Relaxed structures from a DFT study of randomly placed Si vacancies in TaSi2 (P6222); 3.2 per 100 lattice sites, or 5% of the Si sites

They can include metastable forms, forms that only their symmetry keeps from distorting, and reference structures, such as a clean host or a free molecule. Many lattices were held, and may come from another functional. Learned potentials proposed many of the starting structures, and made any amorphous part.

A periodic cell (120 Si and 63 Ta atoms), relaxed in PBEsol with the lattice free:
183
Lattice="-11.8901 4.1158 0.0001 2.3775 4.114 -13.1168 -7.1336 -12.3463 -6.5599" pbc="T T T"
Ta -10.696 -6.177 -18.584
Ta -5.959 -6.178 -18.587
Si -13.021 -4.77 -18.585
Si -8.279 -4.768 -18.571
Si -15.474 -3.421 -18.566
Ta -7.132 -8.227 -16.4
Si -9.513 -6.911 -16.386
Si -4.648 -6.831 -16.426
Si -11.879 -5.41 -16.395
Si -7.112 -5.419 -16.376
Ta -14.269 -4.176 -16.402
Ta -9.524 -4.102 -16.387
Ta -4.81 -4.118 -16.393
Si -7.112 -2.805 -16.393
Si -12.002 -2.71 -16.376
Si -4.659 -1.39 -16.384
Si -9.532 -1.303 -16.4
Ta -11.838 0.017 -16.398
Ta -7.121 -0.009 -16.389
Si -3.49 -3.456 -14.287
Si -13.153 -0.662 -14.288
Si -8.371 -8.887 -14.208
Si -10.66 -7.568 -14.204
Si -5.879 -7.558 -14.236
Ta -13.084 -6.164 -14.218
Ta -8.329 -6.165 -14.2
Ta -3.588 -6.159 -14.202
Si -15.515 -4.78 -14.219
Si -10.762 -4.76 -14.198
Si -5.986 -4.736 -14.157
Si -8.275 -3.455 -14.193
Si -13.069 -3.421 -14.236
Ta -10.691 -2.068 -14.204
Ta -5.948 -2.051 -14.195
Si -8.368 -0.666 -14.196
Si -3.575 -0.7 -14.239
Si -10.655 0.624 -14.168
Si -5.884 0.643 -14.199
Si -1.11 0.669 -14.247
Ta -13.05 2.042 -14.222
Ta -3.553 2.046 -14.21
Ta -8.314 2.05 -14.204
Ta 1.189 2.067 -14.2
Si -5.995 3.449 -14.21
Si -10.763 3.453 -14.234
Si -8.281 4.777 -14.228
Si -3.529 -4.75 -12.053
Si -13.116 0.63 -12.072
Si -10.655 -8.885 -12.023
Si -5.905 -8.898 -12.027
Si -13.216 -7.619 -12.026
Si -8.369 -7.574 -12.023
Ta -10.697 -6.173 -12.015
Ta -5.938 -6.179 -12.022
Ta -15.469 -6.135 -12.025
Si -13.023 -4.769 -12.031
Si -8.251 -4.744 -11.978
Si -15.506 -3.45 -12.033
Si -10.728 -3.427 -11.998
Ta -13.087 -2.058 -12.035
Ta -8.331 -2.057 -12.044
Ta -3.569 -2.061 -12.036
Si -10.602 -0.695 -11.952
Si -5.929 -0.695 -11.989
Si -1.154 -0.675 -12.043
Si -8.393 0.631 -11.976
Si -3.625 0.634 -12.03
Ta -5.955 2.046 -12.013
Ta -10.714 2.064 -12.026
Ta -1.192 2.053 -12.027
Si -3.522 3.449 -12.017
Si -8.277 3.459 -12.03
Si 1.249 3.469 -12.019
Si -10.753 4.767 -12.03
Si -5.999 4.773 -12.012
Si -1.242 4.769 -12.019
Ta -8.319 6.178 -12.017
Si -6.05 -3.422 -11.932
Si -7.116 -11.053 -9.864
Si -14.283 -6.947 -9.872
Si -2.369 -2.811 -9.85
Si -11.8 -2.72 -9.863
Si -4.845 -1.401 -9.856
Ta -11.924 0.01 -9.853
Ta -9.516 4.111 -9.851
Si -9.502 -9.547 -9.837
Ta -11.884 -8.23 -9.841
Ta -7.135 -8.219 -9.835
Si -9.505 -6.913 -9.835
Si -4.765 -6.904 -9.833
Si -16.646 -5.421 -9.833
Si -11.897 -5.414 -9.833
Si -7.128 -5.339 -9.83
Ta -9.563 -4.185 -9.826
Ta -14.266 -4.118 -9.848
Ta -4.714 -4.13 -9.827
Si -14.248 -1.316 -9.814
Ta -2.377 -0.016 -9.84
Ta -7.088 0.082 -9.812
Si -9.526 1.255 -9.83
Si -4.752 1.293 -9.824
Si -0.005 1.304 -9.841
Si -11.885 2.789 -9.831
Si -7.143 2.806 -9.844
Si -2.377 2.797 -9.835
Ta -4.755 4.116 -9.829
Si -7.163 5.419 -9.803
Si -9.521 6.927 -9.837
Si -8.265 -3.36 -7.764
Ta -5.942 -10.286 -7.653
Si -13.15 -8.902 -7.684
Ta -13.095 -6.182 -7.654
Ta -8.317 -6.178 -7.653
Si -6.01 -4.739 -7.679
Si -13.017 -3.436 -7.683
Ta -10.687 -2.071 -7.653
Si -8.36 -0.729 -7.723
Si -3.626 -0.671 -7.674
Si -10.67 0.621 -7.675
Ta -8.307 2.044 -7.686
Ta -13.069 2.054 -7.671
Ta 1.176 2.06 -7.655
Ta -10.705 -10.282 -7.649
Si -8.369 -8.882 -7.648
Si -15.419 -7.566 -7.649
Si -10.659 -7.567 -7.646
Si -5.89 -7.589 -7.634
Ta -3.578 -6.182 -7.638
Si -10.746 -4.779 -7.627
Si -15.5 -4.745 -7.632
Si -3.467 -3.473 -7.605
Ta -5.931 -2.061 -7.637
Si -13.114 -0.615 -7.6
Si -1.131 0.627 -7.635
Si -5.892 0.653 -7.625
Ta -3.561 2.066 -7.646
Si -10.704 3.441 -7.647
Si -6.037 3.464 -7.615
Si -8.294 4.712 -7.574
Si -8.369 -7.578 -5.476
Ta -15.441 -6.157 -5.488
Ta -10.7 -6.177 -5.451
Ta -5.952 -6.168 -5.499
Si -3.521 -4.78 -5.451
Si -13.024 -4.746 -5.494
Si -8.266 -4.747 -5.486
Si -6.011 -3.451 -5.469
Si -10.728 -3.436 -5.464
Ta -13.057 -2.085 -5.475
Ta -8.338 -2.046 -5.456
Ta -3.608 -2.04 -5.467
Si -5.911 -0.666 -5.466
Si -10.751 -0.626 -5.49
Si -3.615 0.647 -5.47
Si -8.357 0.732 -5.485
Ta -10.71 2.039 -5.487
Ta -5.914 2.036 -5.458
Ta -1.186 2.042 -5.467
Si -10.641 4.708 -5.494
Si -5.863 -8.87 -5.388
Si -13.145 -7.566 -5.445
Si -15.526 -3.458 -5.4
Si -1.154 -0.78 -5.447
Si -2.317 -2.829 -3.352
Si -7.201 2.815 -3.361
Ta -4.762 -4.051 -3.291
Si -11.902 -2.814 -3.265
Si -7.15 -2.818 -3.276
Si -14.338 -1.357 -3.337
Si -9.523 -1.3 -3.292
Si -4.749 -1.314 -3.271
Ta -11.901 -0.022 -3.274
Ta -7.134 0 -3.277
Ta -2.374 0.01 -3.276
Si -4.764 1.322 -3.268
Si -9.491 1.359 -3.312
Si -11.904 2.749 -3.299
Ta -9.516 4.13 -3.258
Si -3.606 -0.658 -1.094
Si -5.901 0.652 -1.09
Si -1.126 0.662 -1.099
Ta -8.321 2.049 -1.085
Si -10.747 3.457 -1.099

A periodic cell (120 Si and 63 Ta atoms), relaxed in PBEsol with the lattice free:
183
Lattice="-2.3672 4.1148 13.1265 11.8814 -4.1078 6.5694 7.1312 12.3406 0.0067" pbc="T T T"
Si 1.11 0.631 1.137
Ta 3.549 2.049 1.093
Si 3.506 4.765 1.101
Ta 5.932 6.172 1.097
Si 5.923 8.93 1.117
Si 4.758 -1.327 3.29
Ta 2.418 0.021 3.285
Ta 7.129 -0.009 3.292
Si 0.002 1.255 3.282
Si 4.754 1.307 3.294
Si 2.362 2.808 3.267
Si 7.151 2.794 3.307
Ta 4.755 4.122 3.285
Ta 9.505 4.124 3.289
Si 2.376 5.444 3.277
Si 7.135 5.423 3.282
Si 4.74 6.949 3.276
Si 9.516 6.92 3.289
Ta 7.132 8.175 3.288
Ta 11.833 8.241 3.293
Si 4.863 9.628 3.271
Si 9.413 9.615 3.306
Si 13.167 8.858 5.434
Si 8.234 11.648 5.407
Si 6.024 12.974 5.448
Ta 8.294 -2.077 5.453
Si 5.92 -0.654 5.484
Si 3.61 0.648 5.493
Si 8.479 0.606 5.483
Ta 1.203 2.062 5.471
Ta 5.96 2.057 5.482
Ta 10.697 2.06 5.465
Si 3.527 3.452 5.472
Si 8.307 3.479 5.512
Si 10.859 4.727 5.453
Si 1.238 4.769 5.47
Si 6.007 4.766 5.474
Ta 3.574 6.169 5.477
Ta 8.331 6.171 5.464
Ta 13.077 6.233 5.498
Si 5.897 7.567 5.478
Si 10.64 7.572 5.479
Si 15.406 7.561 5.479
Si 3.638 8.896 5.455
Si 8.331 8.923 5.463
Ta 5.932 10.301 5.5
Ta 10.717 10.283 5.489
Si 8.362 -0.693 7.65
Si 13.058 -0.642 7.622
Si 10.655 0.612 7.605
Si 10.77 3.46 7.619
Si 15.444 3.457 7.637
Si 13.042 4.727 7.582
Ta 5.931 6.165 7.636
Ta 3.571 10.285 7.65
Ta 13.076 10.276 7.64
Si 8.285 12.971 7.637
Ta 10.698 -2.044 7.693
Si 5.894 0.662 7.657
Ta 3.564 2.059 7.665
Ta 8.314 2.057 7.672
Ta 13.07 2.056 7.688
Si 1.236 3.454 7.665
Si 6.025 3.489 7.699
Si 3.52 4.771 7.658
Si 8.235 4.81 7.732
Ta 1.187 6.166 7.659
Ta 10.705 6.18 7.651
Ta 15.449 6.157 7.678
Si 8.33 7.53 7.68
Si 3.635 7.572 7.675
Si 13.15 7.592 7.713
Si 17.889 7.576 7.694
Si 5.899 8.894 7.656
Si 10.643 8.877 7.661
Si 15.4 8.889 7.682
Ta 8.319 10.284 7.679
Si 5.987 11.693 7.664
Si 10.776 11.666 7.7
Ta 5.941 14.396 7.654
Si 9.404 -1.38 9.832
Ta 7.139 0.083 9.833
Si 4.757 1.303 9.849
Si 9.543 1.31 9.817
Si 11.891 2.826 9.841
Ta 4.723 4.108 9.848
Ta 9.555 4.106 9.843
Si 11.913 5.444 9.814
Si 9.413 6.848 9.836
Si 4.747 9.531 9.846
Si 7.137 13.665 9.848
Ta 11.884 0.003 9.856
Si 2.389 2.807 9.859
Si 7.135 2.894 9.856
Ta 0.001 4.129 9.85
Ta 14.275 4.163 9.857
Si 2.392 5.447 9.85
Si 4.871 6.841 9.871
Si 14.269 7.012 9.858
Ta 2.389 8.234 9.859
Ta 11.838 8.211 9.854
Ta 16.645 8.249 9.86
Ta 7.132 8.296 9.85
Si 9.52 9.54 9.854
Si 12.01 10.944 9.873
Si 7.128 11.046 9.855
Ta 9.518 12.341 9.859
Ta 4.753 12.362 9.858
Si 10.629 -0.659 12.013
Si 8.38 0.663 12.02
Ta 5.954 2.038 12.039
Ta 10.703 2.066 12.035
Si -1.266 3.472 12.031
Si 3.544 3.459 12.045
Si 8.258 3.489 11.997
Si 13.031 3.469 12.038
Si 1.246 4.767 12.035
Si 6.035 4.796 11.97
Si 10.759 4.784 12.028
Ta 3.573 6.172 12.042
Ta 13.083 6.164 12.035
Si 5.942 7.525 12.019
Si 1.121 7.584 12.035
Si 10.637 7.574 12.038
Si 15.377 7.609 12.016
Si 3.628 8.878 12.04
Si 8.375 8.875 12.049
Si 13.145 8.918 11.978
Ta 5.947 10.28 12.032
Ta 10.692 10.294 12.039
Si 13.071 11.642 12.019
Si 3.496 11.707 12.039
Si 5.988 13.011 12.043
Ta 8.319 14.395 12.046
Ta 8.331 6.165 12.068
Ta 15.466 10.27 12.063
Si 8.277 11.688 12.051
Si 10.752 12.967 12.075
Si 8.357 -0.661 14.212
Si 10.633 0.661 14.229
Ta 8.306 2.048 14.205
Ta 3.572 2.065 14.221
Si 1.247 3.452 14.224
Si 6.002 3.453 14.228
Si 10.731 3.46 14.225
Si 3.528 4.77 14.226
Si 8.267 4.765 14.228
Si 13.024 4.779 14.243
Ta 5.945 6.166 14.236
Ta 10.683 6.162 14.224
Si 3.623 7.563 14.235
Si 13.111 7.586 14.197
Si 5.9 8.874 14.215
Si 10.677 8.918 14.244
Ta 8.319 10.277 14.231
Ta 13.065 10.273 14.227
Si 5.997 11.684 14.222
Si 8.265 13.005 14.241
Ta 5.949 14.406 14.206
Si 5.874 0.622 14.254
Si 8.383 7.545 14.262
Si 15.376 8.9 14.257
Si 10.781 11.648 14.311
Si 9.48 1.374 16.445
Si 11.886 2.816 16.414
Ta 9.516 4.131 16.388
Si 7.161 5.405 16.44
Si 14.262 6.939 16.411
Ta 11.885 8.201 16.388
Si 9.618 9.6 16.434
Si 16.627 11.038 16.415
Ta 14.298 12.352 16.42
Si 11.893 13.58 16.402
Si 7.176 2.808 16.457
Si 11.855 5.479 16.456
Si 9.556 6.955 16.467
Si 14.132 9.616 16.467
Si 8.347 0.77 18.619
Ta 10.744 2.046 18.609
Si 10.65 4.831 18.605
Ta 13.114 6.146 18.602
Si 12.979 8.867 18.608
Ta 15.444 10.296 18.601

A periodic cell (120 Si and 63 Ta atoms), relaxed in PBEsol with the lattice free:
183
Lattice="-4.7445 0.0019 13.1272 11.8715 -4.1147 6.5667 7.1241 12.3541 0.0044" pbc="T T T"
Si 5.901 8.835 1.022
Si 1.197 0.667 1.065
Ta 3.57 2.06 1.12
Si 3.511 4.755 1.07
Ta 5.933 6.17 1.118
Ta 8.31 10.298 1.105
Si 4.729 -1.305 3.242
Ta 2.373 0.002 3.298
Si 4.749 1.319 3.281
Si -0.008 1.369 3.294
Si 2.378 2.802 3.272
Si 7.116 2.816 3.276
Ta 4.751 4.131 3.274
Ta 9.504 4.145 3.308
Si 2.367 5.425 3.297
Si 7.141 5.434 3.256
Si 4.752 6.924 3.284
Si 9.503 6.934 3.289
Ta 7.122 8.251 3.296
Ta 11.876 8.256 3.304
Si 4.771 9.549 3.251
Si 9.498 9.56 3.285
Si 7.125 11.049 3.29
Si -1.145 0.789 5.449
Si 13.005 3.447 5.45
Ta 8.314 -2.067 5.468
Si 5.891 -0.664 5.459
Si 10.628 -0.652 5.466
Si 1.121 -0.644 5.487
Si 3.618 0.655 5.473
Si 8.365 0.658 5.465
Ta 1.244 2.031 5.472
Ta 5.94 2.062 5.472
Ta 10.691 2.065 5.465
Si 3.497 3.485 5.467
Si 8.274 3.46 5.468
Si 1.116 4.722 5.488
Si 5.985 4.78 5.468
Si 10.768 4.785 5.451
Ta 3.554 6.181 5.476
Ta 8.314 6.17 5.471
Ta 13.073 6.166 5.477
Si 5.876 7.588 5.479
Si 10.637 7.572 5.477
Si 15.397 7.561 5.462
Si 3.611 8.907 5.467
Si 8.36 8.901 5.479
Si 13.125 8.893 5.474
Ta 5.934 10.306 5.468
Ta 10.691 10.294 5.474
Ta 10.687 -2.059 7.646
Ta 3.549 2.06 7.65
Si 1.172 3.456 7.638
Si 15.516 3.459 7.621
Si 5.975 11.731 7.633
Ta 5.936 -2.058 7.659
Si 3.604 -0.662 7.663
Si 8.377 -0.677 7.692
Si 13.103 -0.654 7.653
Si 1.11 0.678 7.697
Si 5.886 0.659 7.654
Si 10.636 0.66 7.655
Ta -1.206 2.054 7.667
Ta 8.309 2.057 7.662
Ta 13.059 2.058 7.666
Si 5.983 3.463 7.664
Si 10.735 3.46 7.658
Si 3.491 4.779 7.67
Si 8.259 4.777 7.666
Si 13.011 4.767 7.656
Ta 1.18 6.187 7.652
Ta 5.936 6.176 7.663
Ta 10.678 6.174 7.667
Ta 15.426 6.175 7.654
Si 3.587 7.586 7.665
Si 8.359 7.572 7.666
Si 13.107 7.58 7.662
Si 17.863 7.573 7.679
Si 5.867 8.912 7.677
Si 10.629 8.894 7.665
Si 15.393 8.895 7.666
Ta 3.586 10.274 7.675
Ta 8.299 10.293 7.675
Ta -2.359 0.001 9.813
Ta 7.109 0.012 9.847
Ta 11.873 0.023 9.817
Si 2.366 2.826 9.84
Si 11.881 2.812 9.849
Ta 0.004 4.137 9.848
Ta 14.249 4.128 9.849
Si 4.756 6.929 9.848
Ta 2.375 8.24 9.835
Ta 11.868 8.247 9.848
Si 7.108 -2.795 9.878
Si 4.752 -1.312 9.855
Si 9.558 -1.297 9.922
Ta 2.38 0.009 9.851
Si -0.049 1.318 9.913
Si 4.751 1.344 9.854
Si 9.506 1.287 9.88
Si 7.143 2.818 9.873
Ta 4.756 4.143 9.857
Ta 9.497 4.11 9.851
Si 7.114 5.427 9.886
Si 11.867 5.441 9.865
Si 2.355 5.497 9.874
Si 9.5 6.913 9.875
Si 14.246 6.927 9.851
Ta 7.134 8.247 9.852
Ta 16.618 8.235 9.863
Si 4.716 9.553 9.888
Si 9.488 9.552 9.864
Si 7.101 11.072 9.886
Ta 3.549 -2.053 12.031
Ta 8.301 -2.079 12.044
Si 1.05 -0.617 12.036
Si 8.445 0.606 12.024
Si 3.614 0.655 12.035
Ta 5.97 2.043 12.016
Ta 1.229 2.089 12.042
Ta 10.702 2.092 12.028
Si -1.208 3.33 12.014
Si 1.225 4.9 12.022
Ta 3.614 6.145 12.036
Ta 8.305 6.183 12.042
Ta 13.067 6.179 12.017
Si 5.872 7.594 12.03
Ta 5.924 10.252 12.046
Si 3.615 11.725 12.025
Si 5.895 -0.64 12.051
Si 3.548 3.447 12.054
Si 8.256 3.474 12.09
Si 13.004 3.481 12.057
Si 6.021 4.74 12.114
Si 10.696 4.769 12.074
Si 10.686 7.577 12.065
Si 15.352 7.589 12.081
Si 3.492 8.848 12.064
Si 13.113 8.846 12.121
Si 8.369 8.878 12.063
Si -1.149 -0.602 14.148
Si 8.197 -3.488 14.233
Ta 5.94 -1.998 14.233
Si 3.621 -0.663 14.219
Si 8.403 -0.633 14.194
Si 1.099 0.647 14.184
Si 10.624 0.625 14.17
Si 5.903 0.771 14.239
Ta 3.503 2.021 14.223
Ta 8.332 2.024 14.21
Si 1.251 3.501 14.201
Si 10.666 3.478 14.245
Si 3.643 4.711 14.202
Si 13.025 4.902 14.246
Ta 5.912 6.221 14.219
Ta 10.683 6.172 14.241
Si 3.575 7.55 14.212
Si 5.891 8.877 14.232
Si 10.75 8.853 14.21
Ta 8.322 10.276 14.224
Si 8.35 7.468 14.258
Si 7.123 2.828 16.336
Si 7.147 5.413 16.343
Si 7.109 -2.841 16.374
Si 9.519 -1.362 16.431
Si 4.744 -1.308 16.411
Ta 2.376 0.016 16.399
Ta 7.127 -0.022 16.418
Si 9.523 1.315 16.373
Si 4.768 1.372 16.385
Si 11.904 2.835 16.441
Ta 9.503 4.113 16.436
Si 11.917 5.456 16.434
Si 9.489 6.886 16.407
Si 14.227 6.945 16.377
Ta 11.875 8.241 16.431
Si 9.524 9.536 16.388
Si 6.01 -3.488 18.599
Ta 8.26 -2.029 18.589
Si 8.403 0.665 18.583
Ta 10.672 2.032 18.585
Si 10.824 4.739 18.588
Ta 13.091 6.218 18.617
